Relaxed structures: amorphous Al57Si36P7 oxide

A learned potential made each cell by melting and quenching, and DFT then relaxed it at 0 K.

A cell of the glass, with its volume free (Al21O65P3Si13), relaxed in r2SCAN+rVV10:
102
Lattice="10.8723 0 0 0 10.8723 0 0 0 10.8723" pbc="T T T"
O 9.984 0.303 0
O 2.16 3.952 0.037
O 7.722 4.568 0.059
O 0.139 5.669 0.138
O 5.098 5.317 0.549
O 10.611 8.779 0.486
O 10.708 2.965 0.637
Si 0.793 4.245 0.815
O 8.585 7.02 0.924
Al 10.354 7.098 1.004
Al 6.483 4.534 1.382
Al 10.439 10.31 1.518
Si 7.448 9.782 1.622
O 6.401 2.867 1.735
O 6.614 0.243 1.899
O 6.698 8.462 2.124
O 8.912 9.94 2.244
O 0.868 0.224 2.326
O 1.109 4.693 2.367
Al 7.641 7.043 2.509
Si 6.336 1.617 2.687
O 6.8 5.592 2.663
O 10.442 6.699 2.74
O 4.85 1.453 3.337
O 2.343 2.197 3.443
Si 0.003 5.24 3.424
Si 1.151 1.105 3.622
O 9.863 4.071 3.725
O 7.355 1.801 3.988
Si 3.809 2.456 4.034
O 4.273 3.981 4.067
O 8.374 7.288 4.138
O 0.109 9.014 4.113
O 10.738 1.688 4.311
Al 10.102 7.572 4.519
O 1.868 0.065 4.837
O 0.291 5.998 4.923
Al 9.983 3.012 5.167
Al 4.79 5.179 5.202
Si 0.749 9.714 5.4
O 6.487 5.519 5.496
Al 7.248 7.129 5.476
Si 7.321 1.667 5.588
O 6.294 8.532 5.582
O 3.822 1.858 5.65
O 3.868 6.6 5.747
O 6.586 0.304 6.025
O 1.828 8.754 6.1
Al 3.086 0.313 6.175
O 8.854 1.73 6.172
O 9.271 4.427 6.159
O 4.273 9.836 6.215
O 6.567 2.953 6.309
O 9.77 8.087 6.258
Al 3.417 8.2 6.298
O 10.699 10.575 6.345
O 0.566 3.356 6.382
Si 5.937 9.771 6.511
Al 0.128 5.184 6.568
O 4.327 4.375 6.745
Al 7.637 4.736 6.702
Al 4.834 2.741 6.894
O 7.879 6.663 7.082
Al 9.724 0.635 7.347
O 1.733 5.507 7.526
Al 3.469 5.751 7.495
Si 9.261 7.362 7.587
O 2.341 0.199 7.729
O 10.344 6.233 7.941
Si 0.82 2.987 7.973
O 3.542 7.648 7.973
O 4.866 1.556 8.117
O 6.268 9.521 8.052
O 10.697 1.705 8.407
O 2.361 2.796 8.358
O 7.786 4.532 8.435
O 8.822 10.605 8.567
O 0.554 9.862 8.921
O 0.147 4.07 8.952
O 4.351 5.493 9.056
O 9.015 8.064 9.093
P 1.853 10.622 9.096
Al 0.754 5.746 9.151
Al 7.206 10.352 9.244
Si 2.947 7.974 9.467
O 6.131 3.239 9.59
Si 5.351 1.784 9.655
O 8.514 2.51 9.723
P 7.597 3.713 9.687
O 1.582 7.216 9.657
O 2.895 9.6 9.665
Al 9.926 9.676 9.831
O 6.336 6.851 9.852
O 6.398 0.691 10.067
O 1.752 0.892 10.093
Al 2.636 2.499 10.089
Al 10.091 1.954 10.241
P 4.98 6.22 10.231
Al 7.774 7.635 10.382
O 4.061 7.451 10.563
O 4.149 1.98 10.656
O 7.638 9.403 10.767

A cell of the glass, with its volume free (Al20O61P2Si13), relaxed in r2SCAN+rVV10:
96
Lattice="10.8128 0 0 0 10.8128 0 0 0 10.8128" pbc="T T T"
O 8.678 4.594 0.034
Al 9.749 0.468 0.342
O 8.537 1.85 0.377
O 8.031 7.416 0.377
Al 9.273 6.184 0.515
Si 4.739 9.472 0.518
O 3.854 0.062 0.681
O 5.793 1.849 0.758
Al 2.75 3.682 0.948
Al 2.041 0.239 0.955
O 1.502 4.827 1.019
O 8.506 10.215 1.146
Al 7.167 0.82 1.193
O 2.496 1.937 1.191
Al 7.252 8.804 1.184
O 6.064 10.198 1.378
O 0.218 0.586 1.54
O 4.021 8.428 1.491
Al 4.26 1.656 1.714
O 4.182 3.513 1.977
O 10.099 6.066 1.964
Si 0.858 5.768 2.15
O 1.569 7.179 2.24
Al 2.674 8.385 2.542
O 1.933 10.062 2.573
O 7.944 1.125 2.873
O 7.354 8.73 2.976
Si 0.506 10.78 3.08
Al 8.466 10.127 3.218
O 4.567 1.316 3.405
Al 5.114 3.979 3.37
O 4.901 5.689 3.366
O 6.764 3.376 3.522
O 9.39 3.535 3.474
O 0.949 4.867 3.526
O 10.117 9.816 3.495
Si 8.109 2.584 3.681
O 0.582 1.183 4.124
O 3.381 7.845 4.151
Si 10.434 4.531 4.36
Al 6.29 8.962 4.408
Si 4.493 6.611 4.59
O 4.815 9.876 4.714
O 9.799 5.949 4.849
O 7.593 10.168 4.921
Si 4.553 1.62 4.98
O 4.51 3.314 4.989
O 5.779 7.463 5.08
O 8.592 1.789 5.209
O 2.059 9.794 5.22
Si 3.503 9.099 5.282
Al 10.536 1.938 5.43
O 10.755 3.606 5.623
O 6.03 1.374 5.72
Si 7.458 0.701 5.834
O 3.741 5.838 5.762
O 3.373 1.192 5.97
Si 9.466 6.561 6.298
Al 1.973 0.26 6.368
Al 4.33 4.379 6.43
O 7.841 6.481 6.376
O 0.424 1.096 6.773
O 3.673 8.543 6.766
O 10.065 7.949 6.884
O 5.899 4.768 7.096
O 7.955 0.353 7.362
O 10.213 5.634 7.479
Si 6.759 6.027 7.487
O 3.257 3.7 7.614
O 5.899 9.881 7.651
Al 4.754 8.599 8.058
O 1.927 10.537 8.112
O 5.885 7.251 8.232
Al 0.045 7.23 8.324
P 7.156 10.294 8.401
Al 0.643 1.021 8.536
O 1.523 7.967 8.733
O 7.756 5.96 8.826
O 4.281 1.848 8.946
P 3.16 2.921 8.91
O 9.495 3.3 8.948
O 7.941 9.083 8.874
O 1.783 2.268 9.021
Al 9.4 5.063 8.954
Si 2.181 9.329 9.231
O 10.218 0.471 9.537
O 6.935 3.125 9.475
O 3.827 9.12 9.502
O 6.752 0.39 9.566
Al 7.155 7.568 9.606
Al 5.786 1.92 9.805
O 10.181 6.467 9.804
Si 8.393 3.141 10.143
O 3.384 3.836 10.105
O 5.971 8.516 10.61
O 1.548 9.901 10.576

A cell of the glass, with its volume free (Al21O65P3Si13), relaxed in r2SCAN+rVV10:
102
Lattice="10.9198 0 0 0 10.9198 0 0 0 10.9198" pbc="T T T"
O 3.398 5.67 0.103
O 4.565 8.35 0.072
O 1.395 4.187 0.181
Al 0.024 3.105 0.343
P 2.923 4.244 0.285
Si 7.684 9.396 0.347
O 9.205 9.69 0.306
Al 6.059 1.21 0.441
O 9.426 3.949 0.393
Al 10.917 8.991 0.609
O 1.49 7.67 0.829
O 7.453 2.33 0.882
O 6.479 10.445 0.972
O 4.702 1.492 1.367
O 2.051 1.572 1.411
O 7.252 8.252 1.547
Al 5.476 8.949 1.561
O 0.578 10.297 1.57
O 10.484 1.925 1.685
O 3.322 3.775 1.706
O 10.233 7.802 1.852
Si 3.444 2.148 2.038
Si 0.762 0.838 2.071
Al 8.775 2.118 2.133
Al 0.824 6.883 2.302
O 0.05 5.326 2.675
Al 8.692 7.823 2.657
O 4.286 8.746 2.7
O 8.202 0.648 2.905
O 5.846 4.357 2.996
O 8.823 3.534 3.071
O 8.432 6.096 3.151
O 2.243 7.058 3.309
Si 9.616 4.875 3.387
O 3.543 1.886 3.583
O 0.839 0.924 3.692
Al 6.763 5.617 3.709
Si 3.149 8.301 3.768
O 2.177 9.592 3.899
O 8.919 8.903 3.995
O 6.095 7.094 4.248
P 7.577 0.642 4.302
O 6.604 1.798 4.394
Al 5.93 3.381 4.407
O 6.825 10.288 4.686
Si 1.365 10.694 4.692
O 9.881 4.759 5.019
O 10.845 7.484 4.969
Al 3.116 2.196 5.179
O 7.093 4.614 5.186
O 3.867 8.102 5.211
Si 9.989 8.822 5.19
O 8.733 0.783 5.304
O 0.084 10.056 5.435
O 4.557 3.25 5.529
Si 5.254 7.356 5.626
O 2.431 0.523 5.727
O 1.744 3.078 5.665
Al 10.902 6.028 5.871
Al 7.305 9.529 6.238
Al 8.463 4.753 6.283
O 4.869 6 6.408
O 1.409 5.484 6.615
O 6.191 8.293 6.564
O 8.974 8.825 6.572
O 8.068 2.897 6.909
Al 4.543 4.42 6.851
O 9.455 6.114 6.897
Al 8.642 1.185 6.999
Si 1.632 3.954 6.998
O 7.197 0.069 7.405
Al 2.685 0.181 7.457
O 4.249 1.039 7.576
O 10.18 1.03 7.702
O 3.129 3.806 7.744
O 1.961 9.573 7.733
O 7.469 5.043 7.912
Al 9.445 7.554 7.894
O 0.261 7.803 7.938
O 0.428 3.419 7.951
O 5.532 3.414 8.048
Si 7.15 3.48 8.145
Al 5.63 0.16 8.32
O 1.904 1.361 8.447
Si 0.349 1.873 8.543
O 4.781 9.58 8.595
P 1.319 8.597 8.712
Al 4.084 2.447 8.774
O 5.678 6.926 9.13
O 2.446 7.683 9.216
Al 7.222 6.15 9.336
O 8.573 7.211 9.302
O 7.857 2.798 9.404
Si 5.43 8.441 9.515
O 5.547 1.287 9.68
O 6.892 9.123 9.884
O 0.605 9.306 9.852
O 10.854 1.916 10.064
O 3.6 3.275 10.247
O 7.068 4.941 10.621
Si 7.948 3.629 10.825
Al 2.949 7.359 10.865

A cell of the glass, with its volume free (Al20O61P2Si13), relaxed in r2SCAN+rVV10:
96
Lattice="10.8419 0 0 0 10.8419 0 0 0 10.8419" pbc="T T T"
O 5.732 10.261 0.135
Al 6.824 4.835 0.244
O 1.267 6.88 0.201
O 3.736 8.062 0.292
O 0.264 9.59 0.282
O 5.154 5.536 0.425
O 8.898 1.915 1.404
O 8.973 7.108 1.408
Al 1.367 2.121 1.469
O 2.834 2.949 1.484
O 4.995 1.655 1.85
Si 0.119 9.954 1.807
Al 5.607 0.079 1.872
O 7.057 5.237 1.969
Al 1.479 7.079 2.037
Al 5.363 5.567 2.243
O 9.476 10.318 2.245
O 0.954 0.503 2.268
Si 8.573 0.797 2.545
Si 4.054 2.773 2.503
O 9.627 4.667 2.487
O 4.616 9.622 2.587
O 7.108 0.244 2.664
O 1.216 5.548 2.748
Al 8.494 5.924 2.67
O 0.552 8.618 2.697
O 2.937 7.703 2.753
O 0.561 2.865 2.897
O 4.651 4.199 2.914
O 5.345 7.208 2.875
P 4.272 8.254 3.147
Si 0.142 4.469 3.299
Al 0.253 1.301 3.831
O 9.247 1.433 3.94
O 3.484 2.121 3.893
O 8.251 6.207 4.44
Al 0.051 8.826 4.495
O 9.21 8.59 4.632
O 4.207 8.412 4.705
O 10.727 4.571 4.888
O 0.202 10.559 4.851
Si 2.943 1.595 5.266
O 1.308 1.792 5.258
O 3.272 10.828 5.337
O 0.948 7.721 5.412
Al 8.387 1.9 5.537
Si 8.432 7.505 5.483
O 8.117 3.569 5.552
Al 9.211 4.866 5.739
Si 3.872 9.457 5.886
O 7.175 0.793 5.95
Al 0.366 0.684 6.353
O 7.305 8.143 6.384
O 3.029 5.818 6.516
O 3.484 2.313 6.568
O 9.347 6.616 6.563
Al 1.793 7.011 6.681
O 9.78 1.637 6.753
O 5.181 9.689 6.79
O 2.836 8.722 6.961
Al 6.263 0.264 7.254
O 5.417 6.637 7.3
O 1.363 0.055 7.553
O 9.636 4.487 7.625
Si 4.226 5.639 7.556
Al 6.091 8.242 7.617
Si 4.285 2.586 7.939
O 4.75 4.134 7.868
O 5.424 1.504 8.139
Al 9.995 2.849 8.075
Al 9.998 6.129 8.11
O 0.928 6.227 8.136
O 0.917 2.693 8.229
Si 2.169 9.71 8.212
O 6.93 9.955 8.46
O 1.179 8.611 8.773
O 3.511 6.084 9.082
O 3.19 2.475 9.192
O 3.341 10.206 9.168
O 5.44 8.14 9.314
P 1.714 2.79 9.517
Al 1.84 5.862 9.642
O 9.768 7.211 9.618
O 9.423 2.575 9.658
O 1.591 4.216 10.072
O 7.552 6.113 10.148
Si 7.149 10.104 10.062
Al 0.37 8.172 10.191
Al 4.402 9.338 10.198
O 7.887 0.631 10.328
Al 4.618 6.857 10.262
O 1.181 1.839 10.586
O 7.942 8.805 10.58
Si 8.32 2.147 10.721
O 7.113 3.204 10.72
Si 8.479 7.285 10.736

A cell of the glass, with its volume free (Al21O65P3Si13), relaxed in r2SCAN+rVV10:
102
Lattice="10.9874 0 0 0 10.9874 0 0 0 10.9874" pbc="T T T"
O 5.683 0.608 0.008
O 4.248 4.223 0.036
O 9.271 6.399 0.052
Si 2.663 4.006 0.155
Al 7.322 1.255 0.431
O 6.189 6.568 0.921
O 2.049 9.658 0.875
Al 5.341 5.041 1.096
O 6.635 9.022 1.114
O 10.866 2.424 1.345
Al 5.725 10.487 1.429
O 6.403 3.905 1.79
O 2.337 3.989 1.773
Al 9.517 6.437 1.779
P 6.745 7.692 1.82
O 7.021 0.581 2.042
O 9.012 4.771 2.155
O 4.277 10.067 2.227
O 0.129 6.72 2.256
O 8.172 7.441 2.26
Si 2.804 9.454 2.26
Al 9.964 3.255 2.528
O 4.372 5.439 2.608
O 2.913 7.745 2.563
Si 7.579 4.183 2.805
O 8.301 2.722 3.079
Si 3.186 4.367 3.098
O 5.89 7.741 3.099
Al 1.468 6.851 3.219
Al 4.355 7.05 3.414
Al 7.357 1.265 3.619
O 1.993 9.881 3.567
O 3.791 3.117 3.845
O 10.957 3.797 3.844
O 2.334 5.472 3.985
O 7.178 4.924 4.15
O 8.742 0.624 4.35
O 5.734 1.349 4.3
O 10.403 9.027 4.418
O 9.389 6.491 4.722
Si 4.376 1.994 4.922
O 1.071 7.403 4.941
Al 1.248 9.414 5.023
O 4 7.484 5.054
Al 9.67 10.487 5.151
O 3.032 1.165 5.345
Si 10.359 7.604 5.252
P 10.814 3.798 5.38
Al 8.271 5.344 5.44
O 0.333 2.459 5.847
O 9.354 3.974 5.778
O 5.239 9.84 5.802
O 0.391 10.807 5.781
Al 2.176 5.842 5.922
O 0.672 4.903 5.997
Al 1.48 1.204 6.122
Si 4.132 8.725 6.055
O 8.376 9.803 6.149
O 4.904 2.709 6.267
O 3.658 5.006 6.271
O 2.565 9.22 6.339
Al 6.729 10.087 6.628
O 10.21 7.994 6.794
O 7.475 5.871 6.863
Si 4.32 3.891 7.213
O 1.98 6.731 7.471
O 4.331 8.143 7.628
O 6.938 8.59 7.597
Al 8.858 8.76 7.605
O 1.389 1.185 7.897
Al 2.428 8.39 8.042
O 6.804 0.173 8.114
O 5.634 4.32 8.061
O 3.195 3.351 8.236
Si 6.862 5.337 8.241
O 9.546 10.543 8.223
O 8.617 2.067 8.502
Si 5.75 8.076 8.602
Al 0.275 0.027 8.655
Si 8.318 0.511 8.826
O 1.294 9.602 8.808
O 3.883 0.591 8.882
Al 2.73 1.836 8.883
O 8.049 4.614 9.097
Al 1.556 6.207 9.138
O 10.822 6.465 9.105
O 6.149 6.595 9.051
O 8.856 7.984 9.18
Al 5.353 10.94 9.404
Si 8.751 3.265 9.641
O 2.415 7.666 9.732
O 5.395 9.21 9.651
O 10.369 3.348 9.931
P 9.926 7.295 10.011
O 0.112 0.774 10.21
O 8.175 0.165 10.361
O 1.808 5.074 10.37
O 1.972 2.539 10.538
Al 1.402 8.906 10.488
Si 0.261 2.253 10.79
O 10.757 8.358 10.757
O 8.007 2.773 10.985

A cell of the glass, with its volume free (Al20O61P2Si13), relaxed in r2SCAN+rVV10:
96
Lattice="10.6397 0 0 0 10.6397 0 0 0 10.6397" pbc="T T T"
O 2.966 0.431 0.047
O 9.127 3.429 0.019
Al 6.721 0.404 0.142
O 0.368 1.489 0.124
Si 8.519 4.909 0.583
O 1.361 5.087 0.638
O 9.519 8.139 0.691
O 4.807 7.797 0.965
O 7.423 9.739 1.046
Al 9.995 2.37 1.247
O 7.093 4.511 1.206
O 5.802 1.169 1.627
Al 6.813 2.791 1.551
Si 8.765 9.151 1.639
O 9.589 5.405 1.702
Si 0.495 4.881 1.988
O 9.956 10.272 1.99
O 8.471 2.015 2.136
O 0.352 3.304 2.311
O 2.781 8.064 2.407
P 4.303 8.155 2.371
O 4.797 9.562 2.598
O 1.813 0.163 3.013
Si 5.494 0.351 3.009
O 8.438 8.393 3.066
O 1.13 5.787 3.162
Si 0.34 10.27 3.233
O 4.892 7.214 3.418
O 6.559 2.967 3.458
Al 1.644 7.341 3.563
O 6.911 0.178 3.748
Al 7.827 1.67 3.75
O 0.302 8.582 3.759
O 4.378 1.051 3.885
Al 2.716 1.056 4.224
Si 9.387 8.035 4.291
O 10.312 0.434 4.427
Al 5.944 4.084 4.624
O 4.301 4.948 4.562
O 2.579 2.73 4.765
O 9.433 6.569 4.838
Al 4.197 6.955 5.04
O 2.484 7.492 5.101
O 8.36 1.644 5.439
O 7.05 5.02 5.434
Si 3.503 3.786 5.456
O 4.384 8.879 5.52
O 9.033 8.999 5.583
O 2.244 0.151 5.752
Al 9.417 0.168 5.865
Al 8.519 5.65 6
O 4.996 3.148 6.073
Al 2.681 9.071 6.212
O 5.763 0.558 6.307
Si 5.177 9.777 6.64
Al 7.255 1.256 6.727
O 0.752 2.735 6.712
O 2.903 4.549 6.745
O 9.68 4.563 6.683
O 4.627 6.536 6.799
Al 1.346 1.105 6.987
Al 8.147 8.643 7.118
O 6.35 8.73 7.09
O 7.816 6.826 7.175
O 10.542 0.172 7.252
O 8.191 10.516 7.274
O 1.686 8.506 7.503
P 10.443 3.589 7.557
Al 6.133 7.038 7.687
O 3.957 9.931 7.702
O 6.966 2.611 7.817
Si 5.382 3.022 7.757
Si 3.824 5.405 7.776
O 9.469 2.607 8.204
O 5.148 4.558 8.26
O 4.512 1.975 8.526
O 2.062 1.069 8.573
O 0.578 4.369 8.607
O 9.114 8.61 8.608
Al 9.552 10.348 8.707
O 2.943 5.898 8.966
Al 3.87 0.479 9.125
Si 1.597 8.466 9.089
O 5.506 7.422 9.227
Al 8.212 2.393 9.438
O 0.65 7.159 9.498
Al 1.398 5.496 9.645
O 0.709 9.81 9.648
O 8.443 0.623 9.728
Al 9.492 7.372 9.828
O 3.055 8.502 9.814
O 8.583 5.902 9.938
O 5.282 10.05 9.964
Si 1.503 0.636 10.093
Si 4.68 8.472 10.097
O 6.763 2.22 10.443
